Relaxed structures: amorphous Al39Si31Hf21Zr9 oxide

A learned potential made each cell by melting and quenching, and DFT then relaxed it at 0 K.

A cell of the glass, with its volume free (Al14Hf8O65Si11Zr3), relaxed in r2SCAN+rVV10:
101
Lattice="10.6762 0 0 0 10.6762 0 0 0 10.6762" pbc="T T T"
Hf 3.516 8.431 0.002
O 5.524 2.391 0.11
Al 3.952 3.176 0.081
O 10.153 4.727 0.258
O 0.113 7.173 0.265
Zr 7.453 8.666 0.406
Hf 5.658 6.067 0.462
O 3.39 10.635 0.464
O 9.234 2.168 0.684
Zr 0.255 9.365 0.745
O 1.319 3.019 1.064
O 7.533 6.778 1.128
Si 0.085 5.845 1.222
O 3.941 6.896 1.228
O 6.462 4.545 1.575
O 2.269 8.668 1.601
O 3.886 3.416 1.793
O 1.621 5.662 1.752
O 1.006 0.212 1.902
O 6.672 9.605 1.935
O 7.286 1.459 2.233
Si 8.658 2.236 2.186
Al 0.744 1.918 2.261
Hf 5.729 2.671 2.255
Al 7.963 5.398 2.359
O 9.761 5.891 2.537
O 10.137 8.653 2.467
Hf 2.834 10.53 2.737
O 4.815 0.814 2.764
O 8.48 3.666 2.961
O 9.862 1.614 3.084
Hf 2.446 4.12 3.07
Si 5.712 10.117 3.119
Zr 2.976 7.255 3.18
O 4.387 9.096 3.178
O 2.2 1.924 3.271
O 4.308 5.635 3.378
O 0.499 3.762 3.58
O 7.058 5.971 3.761
Si 10.612 8.642 4.019
O 1.625 8.767 4.021
O 5.734 3.588 4.123
Si 5.696 5.253 4.146
Al 0.063 5.578 4.084
O 1.816 5.86 4.153
O 6.581 10.335 4.468
O 2.82 0.141 4.732
Hf 9.759 2.853 4.82
O 10.266 7.216 4.785
O 9.981 9.856 4.839
O 3.151 3.443 4.955
Al 2.375 1.807 5.167
O 9.785 4.777 5.383
O 3.479 7.616 5.361
O 8.403 1.548 5.491
Si 7.063 0.617 5.706
O 0.591 1.682 5.665
O 5.379 5.381 5.75
Al 2.863 9.284 5.677
O 5.866 1.685 5.951
Al 0.001 0.016 6.142
Hf 4.816 3.332 6.151
Al 4.374 6.646 6.546
O 7.91 7.738 6.519
Hf 9.286 6.451 6.595
O 4.254 9.927 6.615
O 1.429 9.719 6.707
O 3.397 1.843 6.801
O 7.336 10.321 6.997
O 8.167 4.995 7.45
Al 6.698 8.577 7.42
Si 4.072 0.512 7.544
O 3.602 5.227 7.451
O 5.265 7.664 7.555
O 10.063 10.494 7.823
O 10.6 6.919 7.947
O 5.963 3.487 8.023
Al 1.058 10.042 8.44
Si 7.103 4.614 8.542
O 2.847 0.023 8.612
O 5.243 0.87 8.56
Al 8.49 10.3 8.622
Si 3.109 5.4 8.968
O 7.424 8.948 9.012
O 10.342 2.762 9.098
O 7.961 1.262 9.187
Al 6.281 2.079 9.208
O 1.566 4.973 9.311
Al 0.936 6.967 9.327
O 2.885 6.988 9.302
O 6.437 5.806 9.351
O 1.33 8.735 9.595
O 7.755 3.581 9.678
O 2.803 2.348 9.784
Si 8.95 2.472 9.793
O 0.93 0.416 10.014
Si 2.507 0.79 10.05
O 4.117 4.783 10.091
Al 0.698 3.669 10.215
O 9.17 9.762 10.503
O 5.507 8.164 10.557

A cell of the glass, with its volume free (Al14Hf7O63Si11Zr3), relaxed in r2SCAN+rVV10:
98
Lattice="10.6805 0 0 0 10.6805 0 0 0 10.6805" pbc="T T T"
Si 5.099 7.414 0.084
Si 3.269 2.696 0.241
O 9.974 4.598 0.151
O 6.143 0.469 0.544
O 0.636 6.905 0.544
O 1.761 2.203 0.63
O 6.238 6.464 0.771
Si 7.796 6.981 0.812
O 7.24 4.094 0.865
O 7.622 8.577 0.942
O 4.601 8.639 1.01
Al 2.972 9.212 1.349
O 9.508 2.586 1.513
O 4.322 2.8 1.515
Si 9.932 9.813 1.507
Al 7.012 10.047 1.525
Al 9.002 4.38 1.682
O 0.545 10.659 1.774
O 8.619 0.028 1.898
O 3.174 0.193 2.001
Al 5.848 3.754 1.954
O 8.551 6.192 2.041
Si 0.711 7.377 2.034
Al 1.646 1.205 2.12
O 2.098 8.112 2.39
O 10.104 8.435 2.426
O 6.482 2.284 2.655
Hf 4.817 1.096 2.809
Hf 8.488 1.863 3.144
O 5.359 4.979 3.066
O 6.269 10.345 3.093
O 0.374 6.283 3.222
O 8.685 3.918 3.409
O 1.568 2.208 3.471
O 2.695 4.683 3.759
Hf 9.082 7.117 4.014
O 7.61 8.411 4.086
O 9.835 0.982 4.225
Si 4.241 5.064 4.191
O 4.009 1.585 4.429
O 4.862 8.916 4.537
Si 6.39 9.41 4.489
Zr 1.667 6.234 4.899
O 3.88 6.484 4.901
O 7.618 2.3 5.006
Hf 2.515 2.853 5.012
O 8.122 5.861 5.088
Al 8.06 4.019 5.154
O 4.4 3.961 5.367
O 10.539 7.278 5.524
Si 10.366 0.737 5.724
O 0.427 10.008 5.75
O 6.805 10.348 5.694
Al 4.047 8.02 5.77
O 0.897 1.845 6.089
O 1.382 4.664 6.053
O 2.281 7.92 6.144
Al 7.482 1.135 6.315
O 9.336 4.092 6.434
O 6.727 4.387 6.479
Al 0.625 8.539 6.557
O 9.153 0.851 6.793
O 3.212 2.504 7.116
O 5.162 8.247 7.069
Hf 5.057 3.577 7.255
Al 0.151 4.38 7.322
Zr 8.168 5.708 7.31
O 6.225 1.768 7.422
O 8.111 7.704 7.479
Al 1.669 1.882 7.686
O 4.122 5.137 8.074
O 10.021 5.674 8.239
O 1.866 0.256 8.331
O 0.005 8.785 8.251
Si 5.793 9.026 8.286
O 0.641 3.103 8.484
O 7.157 9.984 8.602
O 4.746 10.224 8.72
O 7.378 5.055 9.03
O 1.624 5.767 9.024
Hf 8.739 8.648 9.036
Si 3.154 5.443 9.334
Hf 6.058 1.144 9.377
Al 3.211 10.659 9.378
O 5.692 3.179 9.545
O 5.954 7.962 9.487
Al 0.674 9.965 9.489
O 10.412 0.754 9.616
O 8.1 2.441 9.669
O 3.881 1.5 9.948
Si 7.17 3.773 9.915
Al 0.027 5.937 9.897
Zr 10.178 2.51 10.245
O 8.762 6.952 10.164
O 3.174 4.119 10.274
O 3.81 6.606 10.275
O 2.255 9.596 10.405
O 10.025 9.297 10.641

A cell of the glass, with its volume free (Al14Hf7O65Si11Zr4), relaxed in r2SCAN+rVV10:
101
Lattice="10.5521 0 0 0 10.5521 0 0 0 10.5521" pbc="T T T"
Zr 3.811 2.717 0.106
O 0.902 10.137 0.1
O 6.233 8.93 0.156
Al 0.344 2.595 0.501
O 5.493 3.876 0.624
O 9.861 1.21 0.696
O 8.542 9.868 0.713
O 1.776 7.82 0.826
Hf 2.674 6.005 0.855
Al 7.793 8.245 0.913
Al 5.013 9.953 0.999
O 10.259 4.127 1.099
Hf 7.775 1.357 1.417
O 9.272 7.397 1.424
O 3.142 4.031 1.49
Al 1.252 0.544 1.652
O 6.179 0.456 1.909
Al 4.862 4.499 2.193
O 2.8 10.455 2.173
O 0.93 2.249 2.31
O 7.692 3.147 2.319
O 1.195 5.848 2.278
Hf 0.368 7.749 2.324
O 4.621 8.788 2.449
O 4.048 6.099 2.48
O 6.469 5.516 2.595
O 0.16 9.963 2.6
O 7.06 8.069 2.692
Hf 0.487 4.154 3.011
Al 5.437 7.157 3.04
Si 7.624 4.5 3.158
Si 3.286 9.327 3.257
O 4.983 3.383 3.51
O 2.364 7.986 3.487
O 9.137 4.917 3.589
O 8.522 0.92 3.72
Si 9.884 10.484 3.9
O 10.541 7.114 4.17
Si 7.584 8.523 4.17
O 9.083 9.125 4.322
O 2.285 4.644 4.438
Al 3.132 6.48 4.381
O 4.792 6.992 4.679
O 6.674 9.778 4.706
O 3.338 10.015 4.732
O 7.133 4.2 4.77
O 0.365 0.526 4.926
Si 5.695 3.301 4.921
Si 7.387 0.658 4.987
O 0.108 3.619 5.057
O 7.465 7.236 5.124
O 6.283 1.798 5.208
Si 1.667 3.683 5.624
Si 0.604 7.33 5.601
O 2.266 2.205 5.937
Zr 8.961 4.675 5.931
O 2.142 6.835 5.878
Zr 2.047 0.144 6.076
O 4.839 3.873 6.122
O 0.525 8.834 6.257
O 8.236 0.6 6.382
O 10.395 6.211 6.536
Al 6.932 7.392 6.76
O 8.492 3.256 7.103
O 1.493 4.169 7.174
O 7.86 6.003 7.414
Hf 9.627 9.798 7.399
O 7.822 8.735 7.475
O 0.587 0.704 7.568
O 3.127 0.551 7.841
Al 4.716 4.07 7.825
O 3.655 5.723 7.864
Hf 1.556 6.182 7.996
O 5.586 7.663 8.016
Hf 7.492 1.653 8.138
Zr 1.602 2.302 8.287
O 5.975 2.903 8.428
O 6.088 10.519 8.429
O 1.969 7.964 8.564
O 3.45 3.208 8.757
Si 4.752 6.469 8.826
O 8.972 0.562 8.946
O 5.782 5.202 8.882
Al 4.384 0.118 8.973
Si 8.418 6.199 8.958
O 10.051 6.182 8.975
Al 6.702 8.869 8.967
O 9.985 9.019 9.154
O 0.043 3.151 9.322
O 7.727 7.433 9.729
O 8.253 4.824 9.846
Al 6.705 3.868 9.878
O 1.569 5.259 9.878
Al 10.264 4.771 10.017
Al 2.071 8.9 10.021
O 3.734 9.457 10.103
O 7.511 2.251 10.184
Si 9.784 10.304 10.237
O 4.183 6.731 10.284
O 4.715 1.008 10.504
O 1.909 1.91 10.47

A cell of the glass, with its volume free (Al14Hf8O65Si11Zr3), relaxed in r2SCAN+rVV10:
101
Lattice="10.6444 0 0 0 10.6444 0 0 0 10.6444" pbc="T T T"
O 6.895 6.392 0.007
O 4.133 8.005 0.046
O 6.198 1.543 0.146
O 1.793 9.609 0.152
Al 5.118 6.536 0.325
Al 8.405 7.328 0.369
O 8.397 9.037 0.454
O 4.219 5.036 0.565
O 0.29 2.478 0.833
Si 10.071 0.95 0.993
O 8.015 3.94 1.004
Si 2.696 5.012 1.008
O 8.472 1.125 1.065
Hf 3.512 9.587 1.071
Al 7.236 2.383 1.279
O 3.985 0.959 1.518
O 5.786 9.541 1.531
O 2.297 6.36 1.776
O 2.438 3.704 2.018
O 8.713 6.665 1.956
O 5.448 7.088 2.13
O 0.143 0.329 2.281
O 0.045 4.914 2.41
Al 0.687 3.273 2.582
O 6.403 2.104 2.787
Hf 8.596 4.851 2.815
O 2.667 9.355 2.815
Al 0.969 6.342 2.88
O 0.12 7.878 2.909
Al 5.033 0.944 3.039
Si 5.885 8.582 2.982
O 6.612 4.766 3.107
O 9.723 2.819 3.277
O 7.446 8.601 3.354
Al 8.981 7.788 3.46
Al 3.171 3.408 3.606
Hf 0.919 9.637 3.565
Al 5.437 5.99 3.677
O 5.097 9.947 3.81
O 4.256 4.672 4.043
O 4.235 2.132 4.077
O 1.593 2.766 4.072
O 5.208 7.643 4.307
O 8.849 6.253 4.418
O 1.41 5.911 4.529
Hf 5.945 3.358 4.582
O 9.642 9.117 4.638
Si 9.288 2.497 4.818
O 8.92 0.951 4.896
O 8.159 3.683 4.894
O 2.071 8.45 5.14
O 1.254 0.179 5.276
O 6.445 1.493 5.27
O 6.209 5.51 5.431
Al 1.421 1.892 5.592
Hf 4.199 8.75 5.599
Si 1.909 6.856 5.702
Si 9.01 10.184 5.68
O 10.45 2.708 6.03
O 3.462 6.614 6.112
Zr 8.159 5.527 6.223
O 7.439 9.873 6.248
Si 6.276 0.481 6.454
O 4.901 10.351 6.624
O 2.62 2.215 6.751
O 5.683 3.478 6.756
O 0.844 7.25 6.883
O 5.588 7.86 6.926
Hf 1.145 9.426 6.959
O 9.884 10.214 6.992
O 8.664 7.504 7.052
Zr 4.928 5.566 7.28
O 8.277 3.281 7.423
O 9.944 5.261 7.353
Al 7.219 8.4 7.378
O 3.094 8.829 7.475
Al 10.043 3.533 7.688
Si 6.742 2.855 7.833
O 6.664 1.219 7.872
O 3.328 4.456 7.879
O 7.041 5.657 7.923
Si 2.759 2.985 8.148
Al 10.098 7.01 8.109
O 1.501 0.079 8.403
O 1.058 3.031 8.609
O 0.228 8.577 8.832
Hf 4.588 8.611 8.758
O 6.688 9.07 8.914
O 4.809 6.573 8.998
O 6.465 3.507 9.273
O 3.443 2.309 9.436
O 9.672 3.75 9.542
Si 0.778 9.92 9.605
Hf 7.844 4.896 9.695
O 9.27 6.526 9.671
O 4.589 10.371 9.905
Si 0.509 3.494 10.133
O 10.283 0.272 10.2
Al 4.474 1.414 10.468
O 1.525 4.658 10.53
Zr 6.93 10.205 10.639

A cell of the glass, with its volume free (Al14Hf8O65Si11Zr3), relaxed in r2SCAN+rVV10:
101
Lattice="10.664 0 0 0 10.664 0 0 0 10.664" pbc="T T T"
O 1.552 1.359 0.003
Zr 8.719 9.94 0.145
O 9.416 1.252 0.217
Si 8.06 2.015 0.628
O 1.661 6.073 0.815
O 5.013 9.675 0.783
Al 0.969 2.83 0.9
Si 8.053 6.554 0.939
O 7.06 0.682 0.968
O 7.584 8.146 1.028
O 9.668 6.453 1.059
Hf 0.759 0.055 1.492
Al 4.067 3.009 1.472
Si 0.446 6.84 1.627
O 8.267 3.071 1.741
O 2.355 3.576 1.708
O 0.793 8.391 1.691
O 4.524 4.731 1.777
O 7.369 5.596 2.027
O 9.534 10.161 2.126
O 0.512 1.866 2.33
Hf 6.16 9.072 2.506
O 4.236 1.742 2.643
O 2.188 10.18 2.778
Zr 2.771 5.298 2.862
Al 5.743 5.461 2.858
O 5.619 7.269 2.986
Al 8.278 4.016 3.148
O 0.656 6.204 3.101
O 2.818 7.365 3.149
O 10.158 3.88 3.431
Al 1.533 8.629 3.497
O 6.379 3.951 3.563
O 7.745 9.275 3.695
Si 9.297 9.707 3.703
O 4.833 9.518 3.926
Hf 3.474 0.603 4.028
Al 0.742 2.699 4.018
O 10.501 8.724 4.089
O 4.32 5.545 4.163
O 8.501 5.455 4.246
Al 10.287 5.426 4.259
O 8 2.55 4.494
O 1.868 4.205 4.54
O 9.511 0.401 4.58
O 1.929 1.577 4.587
Zr 4.19 7.555 4.645
Si 6.475 3.124 4.954
O 2.451 8.918 5.046
O 5.51 1.873 5.211
Si 9.035 1.67 5.415
O 10.326 2.626 5.691
O 10.282 6.005 5.874
O 6.667 7.114 5.862
Si 2.412 4.557 6.099
O 2.432 6.193 6.13
O 3.689 0.316 6.193
O 6.733 4.143 6.155
Hf 8.047 5.671 6.174
Al 5.249 0.905 6.647
O 3.728 3.869 6.684
O 4.359 8.168 6.723
O 6.316 10.148 6.739
O 8.321 1.375 6.801
Al 6.09 8.402 6.887
Hf 2.77 9.39 6.929
Al 0.866 6.367 7.102
O 1.124 4.364 7.165
O 8.718 9.134 7.213
Al 10.397 3.241 7.435
O 1.117 8.161 7.39
Al 7.841 10.589 7.533
O 8.859 4.033 7.846
O 8.901 6.515 7.788
O 5.481 1.738 8.167
Si 8.489 7.943 8.261
O 0.155 1.859 8.377
O 2.787 2.056 8.505
O 6.805 7.827 8.456
O 1.668 10.342 8.463
Hf 4.198 3.422 8.598
O 5.938 4.803 8.714
Si 1.501 1.249 8.977
O 0.932 6.346 9.014
O 4.538 9.888 9.041
Al 7.615 4.166 9.087
O 7.464 10.54 9.25
Al 6.086 6.431 9.392
Hf 0.899 8.513 9.361
O 3.02 4.737 9.568
O 9.319 8.268 9.603
Hf 5.654 0.738 9.993
O 7.344 2.694 9.994
Si 1.56 5.212 10.033
O 7.619 5.851 10.164
O 4.879 7.318 10.194
O 2.64 8.583 10.275
Si 4.245 8.799 10.255
O 0.52 4.014 10.367
O 0.056 9.961 10.424
O 4.611 2.398 10.572

A cell of the glass, with its volume free (Al14Hf7O65Si12Zr3), relaxed in r2SCAN+rVV10:
101
Lattice="10.7761 0 0 0 10.7761 0 0 0 10.7761" pbc="T T T"
O 2.721 3.567 0.008
Si 3.389 0.693 0.24
O 0.393 5.672 0.201
O 7.02 8.546 0.321
Hf 2.33 5.514 0.438
O 2.482 7.496 0.456
Al 5.434 7.876 0.535
O 3.187 9.923 0.53
Si 5.998 1.665 0.658
Hf 9.63 4.792 0.876
Al 5.767 4.893 0.907
O 10.006 2.813 1.023
Al 1.719 9.061 1.016
O 5.504 3.17 1.06
O 9.406 8.225 1.315
O 7.511 5.053 1.465
O 3.091 1.554 1.603
Al 10.398 1.041 1.7
O 4.142 5.163 1.663
O 0.67 10.326 1.752
O 6.056 0.822 1.985
O 8.899 0.266 2.219
O 1.678 4.491 2.248
O 4.953 7.805 2.28
Hf 3.387 3.335 2.36
Al 8.976 9.285 2.618
O 1.933 8.467 2.744
O 9.581 5.31 2.889
Al 7.326 0.424 3.026
Si 7.919 5.332 3.06
Al 3.373 7.508 3.06
O 7.318 9.458 3.26
O 0.341 1.242 3.463
O 7.467 6.784 3.451
Hf 1.371 10.192 3.724
O 7.238 4.093 3.807
O 4.919 2.645 4.045
Zr 0.813 5.373 4.01
O 2.842 6.084 4.005
O 3.265 0.008 4.082
O 10.039 9.23 4.107
O 2.442 2.741 4.22
Hf 6.131 8.01 4.269
O 7.315 1.5 4.37
Si 6.497 2.866 4.574
O 3.869 8.189 4.64
Al 0.773 2.365 4.739
Al 3.646 1.591 4.806
O 0.045 3.891 4.888
O 5.535 6.464 5.398
O 0.327 6.632 5.452
O 7.85 8.45 5.527
Al 3.771 6.532 5.603
Si 9.333 9.105 5.569
O 5.588 9.752 5.723
O 1.482 9.854 5.733
O 6.473 3.236 6.117
Hf 3.591 9.608 6.092
O 0.492 1.546 6.313
O 8.907 10.6 6.268
O 3.272 0.959 6.413
O 2.741 5.354 6.459
O 10.001 8.413 6.842
Si 0.032 7.006 6.993
Hf 7.053 9.737 7.011
Al 1.654 0.306 7.122
Al 9.84 1.013 7.197
O 3.957 7.713 7.217
Al 6.326 4.139 7.527
O 4.86 5.025 7.804
O 9.884 5.887 7.755
Si 3.226 4.87 7.897
O 1.259 7.354 7.931
O 2.726 9.886 7.974
O 7.322 5.497 8.104
O 6.928 8.207 8.141
O 0.135 0.004 8.201
O 6.706 0.457 8.193
O 2.864 3.329 8.196
O 8.875 1.849 8.451
Zr 5.531 6.924 8.504
O 6.416 3.043 8.823
Si 8.761 5.575 8.855
Si 7.259 1.723 8.967
Zr 2.618 8.193 9.089
O 0.552 2.927 9.221
O 2.952 5.843 9.207
Si 2.106 2.758 9.519
O 9.149 9.294 9.645
O 9.018 4.189 9.74
Si 10.526 10.164 9.685
O 2.391 1.186 9.801
O 4.606 8.244 9.752
Al 9.854 2.441 9.969
O 8.729 6.661 10.099
O 0.946 9.184 10.133
O 4.88 1.022 10.458
O 5.719 6.201 10.535
O 10.257 0.734 10.577
O 7.429 1.595 10.595
Si 8.528 8.199 10.718
